Relaxed structures from a DFT study of W(CH3NCH2) adsorbed on Si-terminated tetragonal WSi2(112)

They can include metastable forms and reference structures, such as a clean host or a free molecule. Learned potentials proposed many of the starting structures, and made any amorphous part.

A slab (C2H5NSi60W25), relaxed in rev-vdW-DF2 with the first 48 atoms held:
93
Lattice="12.8777 0 0 -3.2607 9.6582 0 0 0 25" pbc="T T F"
Si 3.079 3.092 6
Si 9.518 3.092 6
Si -0.154 6.311 6
Si 6.285 6.311 6
Si 3.051 9.531 6
Si 9.49 9.531 6
Si 5.51 2.3 6.67
Si 11.949 2.3 6.67
Si 2.276 5.519 6.67
Si 8.715 5.519 6.67
Si -0.957 8.739 6.67
Si 5.482 8.739 6.67
W 1.479 1.485 7.322
W 7.918 1.485 7.322
W 4.685 4.705 7.322
W 11.124 4.705 7.322
W 1.451 7.924 7.322
W 7.89 7.924 7.322
Si 3.887 0.671 7.973
Si 10.326 0.671 7.973
Si 0.654 3.89 7.973
Si 7.093 3.89 7.973
Si 3.86 7.109 7.973
Si 10.299 7.109 7.973
Si 3.085 3.098 8.643
Si 9.524 3.098 8.643
Si -0.148 6.317 8.643
Si 6.29 6.317 8.643
Si 3.057 9.537 8.643
Si 9.496 9.537 8.643
W 5.493 2.283 9.294
W 11.932 2.283 9.294
W 2.26 5.503 9.294
W 8.699 5.503 9.294
W -0.973 8.722 9.294
W 5.465 8.722 9.294
Si 1.462 1.468 9.946
Si 7.901 1.468 9.946
Si 4.668 4.688 9.946
Si 11.107 4.688 9.946
Si 1.435 7.907 9.946
Si 7.874 7.907 9.946
Si 3.893 0.676 10.616
Si 10.332 0.676 10.616
Si 0.66 3.896 10.616
Si 7.099 3.896 10.616
Si 3.866 7.115 10.616
Si 10.304 7.115 10.616
W 3.077 3.09 11.308
W 9.527 3.091 11.283
W -0.156 6.322 11.284
W 6.279 6.31 11.268
W 3.054 9.525 11.266
W 9.492 9.526 11.251
Si 5.504 2.284 11.883
Si 11.944 2.293 11.9
Si 2.254 5.522 11.89
Si 8.711 5.517 11.874
Si -0.957 8.72 11.898
Si 5.476 8.738 11.874
Si 1.464 1.468 12.544
Si 4.679 4.691 12.725
Si 7.894 1.453 12.789
Si 11.119 4.662 12.794
Si 1.429 7.907 12.792
Si 7.866 7.892 12.757
W 3.922 0.694 13.19
W 10.351 0.696 13.181
W 0.681 3.891 13.207
W 7.119 3.927 13.17
W 3.888 7.144 13.184
W 10.314 7.126 13.171
Si 9.505 3.053 13.891
Si -0.153 6.283 13.895
Si 6.278 6.278 13.885
Si 3.049 9.52 13.887
Si 9.493 9.523 13.87
Si 3.113 3.052 14.033
Si 5.606 2.335 14.381
Si 2.434 5.475 14.366
Si 8.822 5.524 14.378
Si -0.946 8.748 14.445
Si 5.653 8.695 14.374
Si 12.007 2.274 14.565
W 1.547 1.415 15.05
C 12.035 2.282 16.497
N 0.554 1.883 16.683
H -1.028 3.291 16.917
H 11.328 1.571 16.967
H 2.155 1.71 18.047
C 1.091 1.997 18.03
H 0.999 3.034 18.4
H 0.546 1.333 18.725

A slab (C2H5NSi60W25), relaxed in rev-vdW-DF2 with the first 48 atoms held:
93
Lattice="12.8777 0 0 -3.2607 9.6582 0 0 0 25" pbc="T T F"
Si 3.079 3.092 6
Si 9.518 3.092 6
Si -0.154 6.311 6
Si 6.285 6.311 6
Si 3.051 9.531 6
Si 9.49 9.531 6
Si 5.51 2.3 6.67
Si 11.949 2.3 6.67
Si 2.276 5.519 6.67
Si 8.715 5.519 6.67
Si -0.957 8.739 6.67
Si 5.482 8.739 6.67
W 1.479 1.485 7.322
W 7.918 1.485 7.322
W 4.685 4.705 7.322
W 11.124 4.705 7.322
W 1.451 7.924 7.322
W 7.89 7.924 7.322
Si 3.887 0.671 7.973
Si 10.326 0.671 7.973
Si 0.654 3.89 7.973
Si 7.093 3.89 7.973
Si 3.86 7.109 7.973
Si 10.299 7.109 7.973
Si 3.085 3.098 8.643
Si 9.524 3.098 8.643
Si -0.148 6.317 8.643
Si 6.29 6.317 8.643
Si 3.057 9.537 8.643
Si 9.496 9.537 8.643
W 5.493 2.283 9.294
W 11.932 2.283 9.294
W 2.26 5.503 9.294
W 8.699 5.503 9.294
W -0.973 8.722 9.294
W 5.465 8.722 9.294
Si 1.462 1.468 9.946
Si 7.901 1.468 9.946
Si 4.668 4.688 9.946
Si 11.107 4.688 9.946
Si 1.435 7.907 9.946
Si 7.874 7.907 9.946
Si 3.893 0.676 10.616
Si 10.332 0.676 10.616
Si 0.66 3.896 10.616
Si 7.099 3.896 10.616
Si 3.866 7.115 10.616
Si 10.304 7.115 10.616
W 3.049 9.526 11.244
W 3.086 3.094 11.291
W 9.516 3.086 11.309
W -0.161 6.311 11.269
W 6.278 6.325 11.275
W 9.497 9.523 11.264
Si 5.506 2.295 11.87
Si 11.94 2.283 11.883
Si 2.269 5.517 11.876
Si 8.696 5.524 11.886
Si -0.966 8.741 11.874
Si 5.487 8.723 11.901
Si 7.906 1.462 12.551
Si 11.108 4.684 12.737
Si 1.452 1.457 12.792
Si 4.674 4.676 12.783
Si 1.421 7.889 12.751
Si 7.86 7.909 12.804
W 3.91 0.696 13.189
W 10.359 0.7 13.188
W 0.67 3.927 13.175
W 7.112 3.9 13.196
W 3.875 7.13 13.178
W 10.329 7.142 13.182
Si 3.034 9.507 13.842
Si 3.052 3.068 13.908
Si -0.162 6.276 13.887
Si 6.286 6.291 13.886
Si 9.483 9.518 13.881
Si 9.507 3.037 14.037
Si 12.027 2.337 14.38
Si 2.374 5.53 14.383
Si 8.882 5.473 14.365
Si -0.783 8.684 14.376
Si 5.575 2.26 14.471
Si 5.439 8.792 14.462
W 7.882 1.381 15.054
N 6.172 2.154 16.208
H 6.221 4.252 16.426
H 5.865 0.079 16.704
C 6.595 0.896 16.76
C 6.265 3.351 17.055
H 7.216 3.359 17.613
H 7.035 1.001 17.762
H 5.429 3.361 17.773

A slab (C2H5NSi60W25), relaxed in rev-vdW-DF2 with the first 48 atoms held:
93
Lattice="12.8777 0 0 -3.2607 9.6582 0 0 0 25" pbc="T T F"
Si 3.079 3.092 6
Si 9.518 3.092 6
Si -0.154 6.311 6
Si 6.285 6.311 6
Si 3.051 9.531 6
Si 9.49 9.531 6
Si 5.51 2.3 6.67
Si 11.949 2.3 6.67
Si 2.276 5.519 6.67
Si 8.715 5.519 6.67
Si -0.957 8.739 6.67
Si 5.482 8.739 6.67
W 1.479 1.485 7.322
W 7.918 1.485 7.322
W 4.685 4.705 7.322
W 11.124 4.705 7.322
W 1.451 7.924 7.322
W 7.89 7.924 7.322
Si 3.887 0.671 7.973
Si 10.326 0.671 7.973
Si 0.654 3.89 7.973
Si 7.093 3.89 7.973
Si 3.86 7.109 7.973
Si 10.299 7.109 7.973
Si 3.085 3.098 8.643
Si 9.524 3.098 8.643
Si -0.148 6.317 8.643
Si 6.29 6.317 8.643
Si 3.057 9.537 8.643
Si 9.496 9.537 8.643
W 5.493 2.283 9.294
W 11.932 2.283 9.294
W 2.26 5.503 9.294
W 8.699 5.503 9.294
W -0.973 8.722 9.294
W 5.465 8.722 9.294
Si 1.462 1.468 9.946
Si 7.901 1.468 9.946
Si 4.668 4.688 9.946
Si 11.107 4.688 9.946
Si 1.435 7.907 9.946
Si 7.874 7.907 9.946
Si 3.893 0.676 10.616
Si 10.332 0.676 10.616
Si 0.66 3.896 10.616
Si 7.099 3.896 10.616
Si 3.866 7.115 10.616
Si 10.304 7.115 10.616
W 3.075 3.091 11.251
W 9.523 3.087 11.262
W -0.148 6.315 11.291
W 6.281 6.312 11.306
W 3.046 9.543 11.278
W 9.486 9.528 11.27
Si 5.506 2.292 11.899
Si 11.941 2.299 11.877
Si 2.26 5.516 11.896
Si 8.713 5.501 11.887
Si -0.958 8.732 11.875
Si 5.462 8.74 11.882
Si 4.67 4.688 12.54
Si 7.876 7.919 12.727
Si 1.45 1.455 12.754
Si 7.88 1.483 12.798
Si 11.092 4.676 12.804
Si 1.434 7.896 12.79
W 3.911 0.689 13.183
W 10.351 0.711 13.176
W 0.68 3.901 13.173
W 7.097 3.918 13.201
W 3.886 7.134 13.192
W 10.321 7.144 13.184
Si 3.085 3.083 13.872
Si 9.492 3.088 13.882
Si -0.166 6.297 13.899
Si 3.037 9.518 13.891
Si 9.466 9.51 13.885
Si 6.26 6.336 14.033
Si 12.062 2.303 14.389
Si 2.315 5.503 14.438
Si 8.727 5.601 14.369
Si -0.93 8.836 14.375
Si 5.58 8.771 14.373
Si 5.503 2.332 14.562
W 4.637 4.755 15.047
C 5.521 2.377 16.495
N 5.114 3.771 16.683
H 6.536 2.198 16.904
H 4.819 1.666 16.973
C 5.23 4.308 18.029
H 4.924 5.366 18.051
H 6.273 4.237 18.389
H 4.585 3.748 18.731

A slab (C2H5NSi60W25), relaxed in rev-vdW-DF2 with the first 48 atoms held:
93
Lattice="12.8777 0 0 -3.2607 9.6582 0 0 0 25" pbc="T T F"
Si 3.079 3.092 6
Si 9.518 3.092 6
Si -0.154 6.311 6
Si 6.285 6.311 6
Si 3.051 9.531 6
Si 9.49 9.531 6
Si 5.51 2.3 6.67
Si 11.949 2.3 6.67
Si 2.276 5.519 6.67
Si 8.715 5.519 6.67
Si -0.957 8.739 6.67
Si 5.482 8.739 6.67
W 1.479 1.485 7.322
W 7.918 1.485 7.322
W 4.685 4.705 7.322
W 11.124 4.705 7.322
W 1.451 7.924 7.322
W 7.89 7.924 7.322
Si 3.887 0.671 7.973
Si 10.326 0.671 7.973
Si 0.654 3.89 7.973
Si 7.093 3.89 7.973
Si 3.86 7.109 7.973
Si 10.299 7.109 7.973
Si 3.085 3.098 8.643
Si 9.524 3.098 8.643
Si -0.148 6.317 8.643
Si 6.29 6.317 8.643
Si 3.057 9.537 8.643
Si 9.496 9.537 8.643
W 5.493 2.283 9.294
W 11.932 2.283 9.294
W 2.26 5.503 9.294
W 8.699 5.503 9.294
W -0.973 8.722 9.294
W 5.465 8.722 9.294
Si 1.462 1.468 9.946
Si 7.901 1.468 9.946
Si 4.668 4.688 9.946
Si 11.107 4.688 9.946
Si 1.435 7.907 9.946
Si 7.874 7.907 9.946
Si 3.893 0.676 10.616
Si 10.332 0.676 10.616
Si 0.66 3.896 10.616
Si 7.099 3.896 10.616
Si 3.866 7.115 10.616
Si 10.304 7.115 10.616
W 9.484 9.526 11.244
W 3.074 3.089 11.315
W 9.525 3.095 11.296
W -0.161 6.328 11.282
W 6.278 6.304 11.271
W 3.061 9.524 11.268
Si 5.503 2.28 11.882
Si 11.942 2.292 11.891
Si 2.251 5.521 11.88
Si 8.714 5.512 11.879
Si -0.962 8.734 11.896
Si 5.478 8.729 11.877
Si 1.456 1.47 12.57
Si 4.676 4.689 12.713
Si 7.852 7.893 12.743
Si 7.893 1.462 12.787
Si 11.119 4.689 12.785
Si 1.425 7.917 12.798
W 3.91 0.701 13.174
W 10.356 0.674 13.166
W 0.682 3.915 13.18
W 7.12 3.921 13.188
W 3.89 7.138 13.181
W 10.317 7.143 13.182
Si 9.516 3.083 13.903
Si -0.146 6.31 13.898
Si 6.251 6.302 13.887
Si 3.03 9.531 13.89
Si 9.453 9.501 13.888
Si 3.029 3.028 14.096
Si 11.982 2.308 14.415
Si 5.513 2.401 14.369
Si 2.433 5.479 14.356
Si 8.674 5.692 14.377
Si 5.525 8.809 14.388
Si -1.022 8.852 14.441
W 1.4 1.482 15.203
C 2.45 1.506 17.144
N 1.094 1.883 17.061
H 3.176 2.304 17.371
H 2.682 0.544 17.617
H -0.638 2.904 17.616
C 0.346 2.637 18.03
H 0.887 3.564 18.299
H 0.204 2.051 18.955

A slab (C2H5NSi60W25), relaxed in rev-vdW-DF2 with the first 48 atoms held:
93
Lattice="12.8777 0 0 -3.2607 9.6582 0 0 0 25" pbc="T T F"
Si 3.079 3.092 6
Si 9.518 3.092 6
Si -0.154 6.311 6
Si 6.285 6.311 6
Si 3.051 9.531 6
Si 9.49 9.531 6
Si 5.51 2.3 6.67
Si 11.949 2.3 6.67
Si 2.276 5.519 6.67
Si 8.715 5.519 6.67
Si -0.957 8.739 6.67
Si 5.482 8.739 6.67
W 1.479 1.485 7.322
W 7.918 1.485 7.322
W 4.685 4.705 7.322
W 11.124 4.705 7.322
W 1.451 7.924 7.322
W 7.89 7.924 7.322
Si 3.887 0.671 7.973
Si 10.326 0.671 7.973
Si 0.654 3.89 7.973
Si 7.093 3.89 7.973
Si 3.86 7.109 7.973
Si 10.299 7.109 7.973
Si 3.085 3.098 8.643
Si 9.524 3.098 8.643
Si -0.148 6.317 8.643
Si 6.29 6.317 8.643
Si 3.057 9.537 8.643
Si 9.496 9.537 8.643
W 5.493 2.283 9.294
W 11.932 2.283 9.294
W 2.26 5.503 9.294
W 8.699 5.503 9.294
W -0.973 8.722 9.294
W 5.465 8.722 9.294
Si 1.462 1.468 9.946
Si 7.901 1.468 9.946
Si 4.668 4.688 9.946
Si 11.107 4.688 9.946
Si 1.435 7.907 9.946
Si 7.874 7.907 9.946
Si 3.893 0.676 10.616
Si 10.332 0.676 10.616
Si 0.66 3.896 10.616
Si 7.099 3.896 10.616
Si 3.866 7.115 10.616
Si 10.304 7.115 10.616
W -0.159 6.306 11.245
W 3.074 3.111 11.288
W 9.509 3.087 11.27
W 6.294 6.304 11.266
W 3.048 9.527 11.316
W 9.497 9.53 11.29
Si 5.488 2.298 11.882
Si 11.943 2.293 11.875
Si 2.267 5.516 11.894
Si 8.71 5.517 11.878
Si -0.963 8.732 11.894
Si 5.478 8.716 11.881
Si 1.432 7.908 12.571
Si 7.907 1.471 12.714
Si 11.089 4.669 12.746
Si 1.475 1.461 12.79
Si 4.664 4.701 12.773
Si 7.868 7.898 12.81
W 3.914 0.696 13.176
W 10.348 0.704 13.181
W 0.663 3.915 13.168
W 7.12 3.921 13.182
W 3.885 7.138 13.179
W 10.339 7.121 13.181
Si 3.081 3.09 13.905
Si 9.501 3.067 13.884
Si -0.175 6.266 13.889
Si 6.271 6.309 13.889
Si 9.495 9.52 13.896
Si 2.994 9.474 14.096
Si 5.659 2.266 14.356
Si 11.99 2.373 14.38
Si 2.295 5.544 14.419
Si 8.844 5.508 14.384
Si -0.829 8.664 14.437
Si 5.481 8.845 14.366
W 1.458 7.84 15.204
N 1.864 7.531 17.06
C 1.482 8.885 17.146
H 2.277 9.613 17.377
H 2.901 5.806 17.611
H 0.518 9.112 17.618
C 2.628 6.787 18.026
H 3.551 7.336 18.291
H 2.046 6.642 18.953
